Relaxed structures from a DFT study of these cases:
- solid Ga2(C10H22N2O2)(Me)4 (C10H22N2O2 has SMILES CC(C)(C)N([O-])CCN([O-])C(C)(C)C); molecular crystal, 2 formula units per primitive cell
- gaseous Ga2(C10H22N2O2)(Me)4 (C10H22N2O2 has SMILES CC(C)(C)N([O-])CCN([O-])C(C)(C)C); 2 formula units per primitive cell

They can include metastable forms, forms that only their symmetry keeps from distorting, and reference structures, such as a clean host or a free molecule. Many lattices were held, and may come from another functional.

The crystal (GaC7H17NO), relaxed in rev-vdW-DF2 with the lattice free:
{"group": "C2/c", "cell": {"a": 14.653, "b": 7.459, "c": 17.29, "beta": 95.08}, "sites": [["C", "8f", 0.0249, 0.154, 0.3607], ["C", "8f", 0.0454, 0.4079, 0.7315], ["C", "8f", 0.0982, 0.3899, 0.5675], ["C", "8f", 0.1346, 0.2522, 0.9223], ["C", "8f", 0.1381, 0.268, 0.6334], ["C", "8f", 0.1611, 0.0857, 0.5994], ["C", "8f", 0.2248, 0.352, 0.674], ["Ga", "8f", 0.0559, 0.102, 0.8488], ["H", "8f", 0.0234, 0.195, 0.4218], ["H", "8f", 0.0321, 0.3395, 0.5409], ["H", "8f", 0.0419, 0.4809, 0.1897], ["H", "8f", 0.0426, 0.1769, 0.1708], ["H", "8f", 0.076, 0.2366, 0.334], ["H", "8f", 0.0888, 0.4706, 0.0861], ["H", "8f", 0.1012, 0.0266, 0.5657], ["H", "8f", 0.1033, 0.4334, 0.7754], ["H", "8f", 0.1224, 0.2281, 0.9834], ["H", "8f", 0.125, 0.3964, 0.9102], ["H", "8f", 0.1464, 0.3934, 0.5222], ["H", "8f", 0.186, 0.0086, 0.1453], ["H", "8f", 0.2069, 0.2193, 0.9157], ["H", "8f", 0.2142, 0.4899, 0.694], ["H", "8f", 0.2151, 0.104, 0.5595], ["H", "8f", 0.2228, 0.1417, 0.3678], ["H", "8f", 0.2483, 0.2296, 0.2761], ["N", "8f", 0.0659, 0.2383, 0.6912], ["O", "8f", 0.1052, 0.1146, 0.7488]]}

A free molecule (14 C, 2 Ga, 34 H, 2 N and 2 O atoms), relaxed in rev-vdW-DF2:
54
pbc="F F F"
H -1.295 2.236 4.11
H 0.298 2.07 3.358
H -0.642 0.614 3.784
H -2.192 3.697 2.156
H -1.92 3.121 0.489
H -0.54 3.623 1.516
H -3.395 1.743 2.928
H -2.82 0.088 2.613
H -3.382 1.1 1.257
H 3.262 -0.738 -3.52
H 3.154 0.56 -2.321
H 1.795 0.264 -3.438
H 1.973 -2.826 -3.355
H 0.464 -1.883 -3.32
H 0.788 -3.076 -2.037
H 3.715 -2.537 -1.698
H 2.643 -2.57 -0.272
H 3.743 -1.183 -0.554
H 1.133 1.715 1.57
H 0.445 2.203 -0.002
H 2.352 0.939 -0.522
H 2.096 -0.268 0.765
H 1.5 -2.349 2.72
H 0.415 -1.626 3.929
H 1.552 -0.596 3.026
H -2.006 -3.24 1.007
H -2.691 -2.341 2.384
H -2.872 -1.71 0.714
H -0.868 2.831 -2.53
H 0.012 1.951 -3.8
H 0.851 2.427 -2.304
H -2.989 -0.564 -2.507
H -1.808 -1.086 -3.736
H -1.869 -1.902 -2.139
O 0.329 -1.64 -0.205
O -1.504 0.744 -0.149
C -0.714 1.639 3.392
C -1.516 3.116 1.511
C -2.845 1.112 2.213
C 2.574 -0.222 -2.833
C 1.249 -2.328 -2.693
C 3.086 -1.92 -1.039
C 0.631 1.346 0.663
C 1.59 0.346 0.005
C -1.433 1.679 2.04
C 1.982 -1.261 -1.875
C 0.881 -1.465 2.944
C -2.199 -2.232 1.407
C -0.103 2.058 -2.711
C -1.963 -0.938 -2.658
N -0.694 0.782 1.037
N 0.949 -0.587 -0.96
Ga -0.484 -1.277 1.508
Ga -0.718 0.362 -1.87
